Relaxed structures from a DFT study of B on Si's site at the 90° Shockley partial in Si (Fd-3m)

They can include metastable forms and reference structures, such as a clean host or a free molecule. Learned potentials proposed many of the starting structures, and made any amorphous part.

The defect in the dipole's cell (BSi575, charge +1), relaxed in r2SCAN:
576
Lattice="18.8433 -18.9121 -0.0004 21.0148 18.9121 -0.0003 0 0 15.3992" pbc="T T T"
Si 16.45 -12.992 0.049
Si 23.086 -12.986 0.046
Si 18.667 -12.205 0.041
Si 25.263 -12.147 0.036
Si 11.929 -9.853 0.033
Si 14.167 -9.051 0
Si 9.706 -5.791 0.048
Si 30.716 5.793 0.044
Si 26.256 9.056 0
Si 28.495 9.854 0.033
Si 15.149 12.182 0.036
Si 21.751 12.213 0.043
Si 17.33 13.009 0.047
Si 21.006 -16.151 0.106
Si 16.551 -15.354 0.094
Si 7.475 -6.659 0.054
Si 9.695 -3.375 0.069
B 31.769 -2.893 0.135
Si 5.064 -2.752 0.112
Si 35.352 2.749 0.107
Si 8.648 2.895 0.13
Si 30.722 3.379 0.063
Si 4.344 3.569 0.104
Si 32.945 6.659 0.051
Si 23.969 12.996 0.051
Si 17.22 15.366 0.106
Si 23.862 15.357 0.098
Si 19.409 16.16 0.107
Si 37.938 -0.394 0.195
Si 2.479 0.401 0.198
Si 4.736 -0.396 0.264
Si 35.68 0.394 0.262
Si 31.404 -0.885 0.489
Si 9.089 0.617 0.534
Si 29.119 -0.652 1.408
Si 11.36 0.627 1.422
Si 15.746 -0.396 1.686
Si 22.425 -0.384 1.747
Si 18.009 0.396 1.747
Si 24.69 0.404 1.684
Si 30.744 -6.778 1.846
Si 26.375 -5.925 1.836
Si 26.46 -3.592 1.787
Si 32.717 -3.56 1.814
Si 13.149 -3.475 1.823
Si 19.907 -3.538 1.823
Si 28.68 -2.924 1.757
Si 15.45 -2.742 1.816
Si 22.145 -2.735 1.811
Si 18.287 2.748 1.81
Si 24.978 2.75 1.815
Si 11.776 2.91 1.78
Si 27.278 3.48 1.821
Si 13.991 3.597 1.797
Si 20.524 3.55 1.82
Si 14.053 5.937 1.839
Si 15.29 -9.844 1.929
Si 21.947 -9.844 1.916
Si 28.523 -9.791 1.861
Si 17.522 -9.059 1.916
Si 24.145 -9.037 1.904
Si 17.56 -6.692 1.874
Si 24.169 -6.693 1.862
Si 13.085 -5.857 1.878
Si 19.793 -5.9 1.864
Si 32.902 -5.906 1.942
Si 20.632 5.912 1.864
Si 27.34 5.86 1.878
Si 16.257 6.711 1.862
Si 22.866 6.7 1.872
Si 9.687 6.804 1.857
Si 16.276 9.058 1.904
Si 22.899 9.065 1.918
Si 11.907 9.819 1.861
Si 25.131 9.846 1.93
Si 18.475 9.858 1.916
Si 17.689 -16.145 2.027
Si 19.891 -15.353 2.022
Si 13.081 -13.033 1.98
Si 19.782 -12.995 1.972
Si 15.309 -12.219 1.967
Si 21.983 -12.2 1.964
Si 10.814 -9.029 1.959
Si 10.827 -6.624 1.961
Si 6.319 -5.89 1.984
Si 6.242 -3.517 2.025
Si 34.91 -2.772 2.013
Si 8.465 -2.652 2.031
Si 31.943 2.611 2.003
Si 5.438 2.767 2.04
Si 34.162 3.501 2.014
Si 7.569 3.661 2.041
Si 7.508 5.993 1.968
Si 29.597 6.625 1.958
Si 29.61 9.03 1.959
Si 18.432 12.215 1.962
Si 25.106 12.217 1.97
Si 20.636 13.002 1.974
Si 20.52 15.36 2.023
Si 22.725 16.15 2.031
Si 1.405 -0.401 2.116
Si 39.011 0.406 2.114
Si 34.605 -0.419 2.204
Si 5.804 0.419 2.212
Si 32.304 0.257 2.325
Si 8.085 -0.314 2.394
Si 12.375 -0.307 3.416
Si 28.079 0.297 3.394
Si 25.777 -0.397 3.579
Si 14.669 0.405 3.587
Si 29.652 -3.739 3.733
Si 16.556 -3.538 3.747
Si 23.222 -3.525 3.736
Si 18.817 -2.75 3.743
Si 25.45 -2.741 3.704
Si 12.025 -2.649 3.74
Si 19.088 -0.396 3.679
Si 21.344 0.409 3.677
Si 28.404 2.642 3.733
Si 14.998 2.75 3.715
Si 21.613 2.762 3.743
Si 17.22 3.542 3.738
Si 23.874 3.547 3.744
Si 10.773 3.76 3.731
Si 18.637 -9.842 3.847
Si 25.228 -9.822 3.835
Si 14.167 -9.052 3.849
Si 20.854 -9.048 3.835
Si 27.426 -9.043 3.788
Si 14.198 -6.669 3.808
Si 20.889 -6.686 3.793
Si 27.432 -6.724 3.768
Si 29.653 -6.044 3.763
Si 16.452 -5.903 3.793
Si 23.105 -5.884 3.781
Si 17.323 5.901 3.782
Si 23.973 5.911 3.793
Si 10.779 6.065 3.771
Si 12.999 6.745 3.768
Si 19.539 6.7 3.792
Si 26.228 6.675 3.806
Si 12.999 9.067 3.788
Si 19.569 9.062 3.837
Si 21.786 9.85 3.848
Si 15.189 9.866 3.823
Si 16.548 -15.355 3.942
Si 16.45 -12.992 3.898
Si 23.081 -12.992 3.896
Si 18.667 -12.205 3.89
Si 25.257 -12.157 3.886
Si 11.929 -9.854 3.882
Si 7.475 -6.658 3.904
Si 9.706 -5.791 3.898
Si 9.694 -3.375 3.92
Si 31.793 -2.889 3.901
Si 30.733 3.362 3.9
Si 30.72 5.782 3.889
Si 32.946 6.658 3.899
Si 26.256 9.056 3.85
Si 28.495 9.855 3.883
Si 15.146 12.209 3.862
Si 21.75 12.213 3.893
Si 17.333 13.007 3.893
Si 23.968 12.996 3.901
Si 17.192 15.359 3.929
Si 23.862 15.357 3.947
Si 19.386 16.158 3.944
Si 21.004 -16.154 3.956
Si 5.064 -2.752 3.963
Si 37.933 -0.394 4.042
Si 2.478 0.399 4.048
Si 35.347 2.751 3.953
Si 8.648 2.896 3.979
Si 4.341 3.565 3.955
Si 4.736 -0.396 4.114
Si 35.676 0.397 4.106
Si 31.338 -0.622 4.359
Si 9.089 0.617 4.384
Si 29.072 -0.618 5.268
Si 11.36 0.627 5.272
Si 15.747 -0.396 5.536
Si 24.691 0.402 5.528
Si 26.442 -3.583 5.65
Si 28.657 -2.898 5.636
Si 22.426 -0.384 5.594
Si 18.009 0.397 5.598
Si 11.776 2.91 5.63
Si 13.991 3.599 5.647
Si 28.52 -9.795 5.712
Si 30.736 -6.781 5.705
Si 17.562 -6.691 5.723
Si 24.169 -6.691 5.713
Si 13.085 -5.857 5.728
Si 19.795 -5.9 5.713
Si 26.376 -5.921 5.688
Si 13.151 -3.476 5.673
Si 19.91 -3.538 5.671
Si 15.452 -2.743 5.666
Si 22.149 -2.735 5.657
Si 18.287 2.749 5.661
Si 24.98 2.748 5.662
Si 27.281 3.477 5.664
Si 20.523 3.55 5.671
Si 14.052 5.939 5.689
Si 20.632 5.912 5.714
Si 27.341 5.858 5.724
Si 16.255 6.717 5.707
Si 22.865 6.7 5.723
Si 9.686 6.801 5.707
Si 16.271 9.067 5.747
Si 11.905 9.815 5.712
Si 13.087 -13.021 5.83
Si 19.782 -12.995 5.822
Si 15.314 -12.213 5.817
Si 21.982 -12.201 5.814
Si 15.293 -9.84 5.779
Si 21.947 -9.844 5.766
Si 17.525 -9.056 5.766
Si 10.814 -9.029 5.808
Si 24.144 -9.037 5.755
Si 10.828 -6.624 5.811
Si 32.915 -5.967 5.811
Si 6.318 -5.89 5.835
Si 7.507 5.991 5.818
Si 29.599 6.62 5.803
Si 29.611 9.027 5.807
Si 22.898 9.065 5.768
Si 25.13 9.846 5.78
Si 18.474 9.858 5.765
Si 18.432 12.214 5.812
Si 25.104 12.217 5.821
Si 20.634 13.003 5.822
Si 17.687 -16.145 5.875
Si 19.889 -15.354 5.872
Si 32.84 -3.636 5.857
Si 6.239 -3.518 5.875
Si 34.977 -2.76 5.885
Si 8.463 -2.652 5.882
Si 31.954 2.65 5.87
Si 5.437 2.766 5.891
Si 34.175 3.518 5.867
Si 7.568 3.659 5.892
Si 20.509 15.361 5.865
Si 22.716 16.148 5.876
Si 1.403 -0.402 5.964
Si 39.009 0.406 5.962
Si 34.615 -0.413 6.057
Si 5.803 0.418 6.063
Si 8.084 -0.314 6.244
Si 32.334 0.313 6.225
Si 12.375 -0.306 7.266
Si 28.055 0.313 7.261
Si 25.761 -0.394 7.435
Si 14.67 0.406 7.437
Si 19.09 -0.397 7.528
Si 21.347 0.407 7.527
Si 27.425 -9.045 7.639
Si 20.889 -6.687 7.644
Si 27.428 -6.724 7.621
Si 29.649 -6.046 7.622
Si 16.454 -5.903 7.643
Si 23.104 -5.884 7.633
Si 29.652 -3.742 7.59
Si 16.559 -3.538 7.597
Si 23.212 -3.525 7.592
Si 18.823 -2.751 7.594
Si 25.434 -2.737 7.567
Si 12.025 -2.649 7.589
Si 28.4 2.654 7.586
Si 14.998 2.751 7.564
Si 21.614 2.761 7.592
Si 17.218 3.547 7.587
Si 23.876 3.545 7.593
Si 10.773 3.758 7.581
Si 17.319 5.91 7.632
Si 23.974 5.91 7.642
Si 10.779 6.064 7.622
Si 12.998 6.744 7.618
Si 19.537 6.702 7.642
Si 12.999 9.066 7.641
Si 16.451 -12.99 7.749
Si 23.081 -12.993 7.746
Si 18.668 -12.204 7.741
Si 25.256 -12.158 7.736
Si 11.929 -9.852 7.732
Si 18.638 -9.841 7.697
Si 25.227 -9.823 7.686
Si 14.168 -9.05 7.699
Si 20.854 -9.048 7.686
Si 14.199 -6.668 7.658
Si 9.706 -5.792 7.747
Si 30.718 5.791 7.744
Si 26.229 6.673 7.654
Si 32.948 6.661 7.75
Si 19.566 9.063 7.687
Si 26.256 9.055 7.699
Si 15.196 9.846 7.684
Si 21.783 9.851 7.697
Si 28.496 9.851 7.732
Si 15.16 12.181 7.737
Si 21.747 12.214 7.743
Si 17.338 13.004 7.746
Si 21.003 -16.155 7.805
Si 16.551 -15.352 7.794
Si 7.475 -6.661 7.753
Si 9.694 -3.375 7.769
Si 31.782 -2.885 7.829
Si 5.057 -2.753 7.812
Si 35.352 2.756 7.807
Si 8.648 2.895 7.829
Si 30.729 3.377 7.762
Si 4.34 3.565 7.804
Si 23.965 12.996 7.751
Si 17.225 15.357 7.805
Si 23.853 15.357 7.797
Si 19.407 16.159 7.807
Si 37.939 -0.394 7.894
Si 2.476 0.399 7.897
Si 4.734 -0.396 7.963
Si 35.683 0.4 7.96
Si 31.336 -0.608 8.223
Si 9.089 0.617 8.234
Si 29.068 -0.614 9.12
Si 11.36 0.627 9.122
Si 15.748 -0.396 9.385
Si 22.424 -0.383 9.448
Si 18.01 0.397 9.446
Si 24.686 0.404 9.387
Si 26.377 -5.919 9.542
Si 26.444 -3.58 9.504
Si 13.15 -3.475 9.522
Si 19.913 -3.537 9.526
Si 28.659 -2.895 9.493
Si 15.451 -2.742 9.514
Si 22.152 -2.735 9.518
Si 18.287 2.749 9.508
Si 24.979 2.75 9.515
Si 11.776 2.91 9.481
Si 20.524 3.55 9.519
Si 27.279 3.481 9.52
Si 13.991 3.598 9.497
Si 14.052 5.938 9.54
Si 15.293 -9.839 9.629
Si 21.948 -9.843 9.617
Si 28.521 -9.793 9.563
Si 17.526 -9.055 9.617
Si 24.145 -9.035 9.605
Si 30.736 -6.777 9.564
Si 17.562 -6.69 9.574
Si 24.171 -6.69 9.564
Si 13.085 -5.857 9.578
Si 19.796 -5.899 9.564
Si 20.632 5.912 9.563
Si 27.34 5.861 9.576
Si 16.255 6.718 9.564
Si 22.866 6.699 9.571
Si 9.687 6.802 9.558
Si 16.271 9.068 9.614
Si 22.898 9.064 9.616
Si 11.905 9.818 9.564
Si 25.13 9.845 9.628
Si 18.473 9.858 9.618
Si 17.687 -16.145 9.728
Si 19.889 -15.353 9.722
Si 13.088 -13.019 9.681
Si 19.782 -12.995 9.672
Si 15.315 -12.212 9.668
Si 21.983 -12.2 9.664
Si 10.814 -9.029 9.659
Si 10.827 -6.624 9.66
Si 32.917 -5.969 9.672
Si 6.318 -5.89 9.683
Si 6.239 -3.518 9.722
Si 34.977 -2.76 9.744
Si 8.463 -2.652 9.73
Si 31.956 2.653 9.726
Si 5.438 2.766 9.74
Si 34.176 3.52 9.72
Si 7.568 3.66 9.741
Si 7.507 5.992 9.668
Si 29.599 6.622 9.659
Si 29.611 9.028 9.659
Si 18.431 12.214 9.669
Si 25.105 12.217 9.669
Si 20.633 13.003 9.676
Si 20.508 15.36 9.733
Si 22.715 16.148 9.734
Si 32.842 -3.64 9.773
Si 1.403 -0.402 9.816
Si 39.011 0.406 9.815
Si 34.618 -0.412 9.908
Si 5.803 0.418 9.911
Si 8.084 -0.314 10.093
Si 32.34 0.318 10.086
Si 12.375 -0.307 11.116
Si 28.059 0.313 11.118
Si 25.766 -0.394 11.287
Si 14.67 0.405 11.286
Si 16.555 -3.538 11.446
Si 23.229 -3.524 11.449
Si 18.817 -2.75 11.443
Si 25.459 -2.739 11.434
Si 12.025 -2.649 11.438
Si 19.088 -0.396 11.379
Si 21.346 0.409 11.379
Si 14.999 2.75 11.414
Si 28.402 2.653 11.437
Si 21.613 2.762 11.442
Si 17.22 3.541 11.436
Si 23.874 3.547 11.444
Si 10.774 3.76 11.431
Si 18.639 -9.841 11.547
Si 25.23 -9.82 11.536
Si 14.167 -9.051 11.549
Si 20.855 -9.047 11.537
Si 27.428 -9.04 11.49
Si 14.198 -6.669 11.507
Si 20.891 -6.685 11.495
Si 27.435 -6.719 11.473
Si 29.654 -6.034 11.481
Si 16.452 -5.903 11.493
Si 23.108 -5.882 11.485
Si 29.661 -3.727 11.453
Si 17.323 5.901 11.481
Si 23.973 5.911 11.492
Si 10.779 6.066 11.472
Si 12.999 6.746 11.468
Si 19.539 6.7 11.492
Si 26.228 6.675 11.506
Si 13 9.067 11.493
Si 19.569 9.062 11.537
Si 26.256 9.056 11.549
Si 21.786 9.85 11.547
Si 15.189 9.867 11.546
Si 16.549 -15.353 11.645
Si 16.451 -12.991 11.599
Si 23.082 -12.991 11.596
Si 18.668 -12.204 11.591
Si 25.257 -12.155 11.586
Si 11.929 -9.853 11.583
Si 7.475 -6.658 11.602
Si 9.706 -5.791 11.597
Si 9.694 -3.375 11.618
Si 30.732 3.367 11.623
Si 30.719 5.786 11.598
Si 32.946 6.66 11.601
Si 28.495 9.855 11.582
Si 15.144 12.21 11.617
Si 21.75 12.212 11.593
Si 17.332 13.007 11.6
Si 23.968 12.995 11.601
Si 23.862 15.357 11.647
Si 21.005 -16.153 11.655
Si 5.064 -2.752 11.661
Si 37.936 -0.394 11.746
Si 2.478 0.4 11.747
Si 35.349 2.752 11.66
Si 8.648 2.896 11.679
Si 4.342 3.566 11.654
Si 17.191 15.357 11.681
Si 19.385 16.157 11.669
Si 31.796 -2.895 11.756
Si 4.736 -0.396 11.813
Si 35.681 0.397 11.815
Si 31.348 -0.61 12.076
Si 9.089 0.617 12.083
Si 29.08 -0.618 12.971
Si 11.36 0.627 12.971
Si 15.746 -0.396 13.236
Si 24.693 0.403 13.24
Si 22.427 -0.383 13.299
Si 18.009 0.396 13.297
Si 11.776 2.91 13.33
Si 13.991 3.597 13.346
Si 28.524 -9.79 13.413
Si 30.744 -6.774 13.42
Si 17.56 -6.692 13.423
Si 24.177 -6.685 13.415
Si 13.084 -5.857 13.428
Si 19.793 -5.9 13.413
Si 26.384 -5.911 13.394
Si 26.489 -3.574 13.371
Si 13.149 -3.475 13.372
Si 19.907 -3.538 13.372
Si 28.721 -2.901 13.396
Si 15.45 -2.742 13.365
Si 22.145 -2.734 13.362
Si 18.287 2.748 13.359
Si 24.978 2.75 13.364
Si 27.278 3.48 13.37
Si 20.524 3.55 13.37
Si 14.053 5.937 13.389
Si 20.633 5.912 13.413
Si 27.34 5.86 13.426
Si 16.258 6.71 13.409
Si 22.866 6.7 13.422
Si 9.688 6.805 13.408
Si 11.908 9.822 13.414
Si 13.083 -13.029 13.531
Si 19.784 -12.993 13.522
Si 15.31 -12.217 13.518
Si 21.985 -12.198 13.514
Si 15.291 -9.843 13.479
Si 21.951 -9.84 13.467
Si 17.523 -9.058 13.466
Si 10.814 -9.028 13.508
Si 24.149 -9.031 13.456
Si 10.827 -6.624 13.51
Si 6.319 -5.89 13.533
Si 32.899 -5.895 13.547
Si 7.509 5.993 13.518
Si 29.597 6.627 13.507
Si 29.609 9.031 13.507
Si 16.276 9.057 13.455
Si 22.899 9.064 13.467
Si 25.131 9.845 13.479
Si 18.475 9.858 13.466
Si 18.432 12.215 13.518
Si 25.106 12.217 13.52
Si 20.635 13.002 13.524
Si 17.689 -16.144 13.577
Si 19.892 -15.352 13.572
Si 6.241 -3.517 13.573
Si 34.908 -2.774 13.618
Si 8.464 -2.652 13.58
Si 31.95 2.619 13.592
Si 5.438 2.767 13.59
Si 34.167 3.507 13.572
Si 7.569 3.661 13.591
Si 20.52 15.36 13.574
Si 22.725 16.15 13.579
Si 1.405 -0.401 13.665
Si 39.012 0.407 13.664
Si 32.715 -3.555 13.824
Si 34.612 -0.419 13.759
Si 5.804 0.419 13.762
Si 8.085 -0.314 13.943
Si 32.33 0.274 13.971
Si 12.374 -0.306 14.966
Si 28.082 0.308 14.973
Si 25.779 -0.393 15.14
Si 14.669 0.405 15.136
Si 19.088 -0.397 15.228
Si 21.345 0.408 15.228
Si 27.442 -9.018 15.338
Si 20.888 -6.686 15.343
Si 27.461 -6.691 15.32
Si 29.679 -5.973 15.321
Si 16.452 -5.903 15.343
Si 23.104 -5.883 15.332
Si 29.898 -3.657 15.322
Si 16.555 -3.538 15.296
Si 23.216 -3.524 15.29
Si 18.817 -2.75 15.293
Si 25.44 -2.737 15.266
Si 12.025 -2.649 15.289
Si 28.399 2.652 15.289
Si 14.998 2.75 15.264
Si 21.613 2.762 15.292
Si 17.22 3.542 15.287
Si 23.875 3.547 15.294
Si 10.773 3.758 15.28
Si 17.323 5.902 15.332
Si 23.974 5.911 15.343
Si 10.779 6.063 15.321
Si 12.999 6.743 15.317
Si 19.539 6.7 15.342
Si 13.001 9.063 15.339
Si 18.637 -9.842 15.396
Si 25.241 -9.808 15.385
Si 20.853 -9.048 15.386
Si 14.198 -6.669 15.357
Si 26.228 6.674 15.356
Si 19.57 9.062 15.387
Si 15.197 9.847 15.383
Si 21.786 9.85 15.397
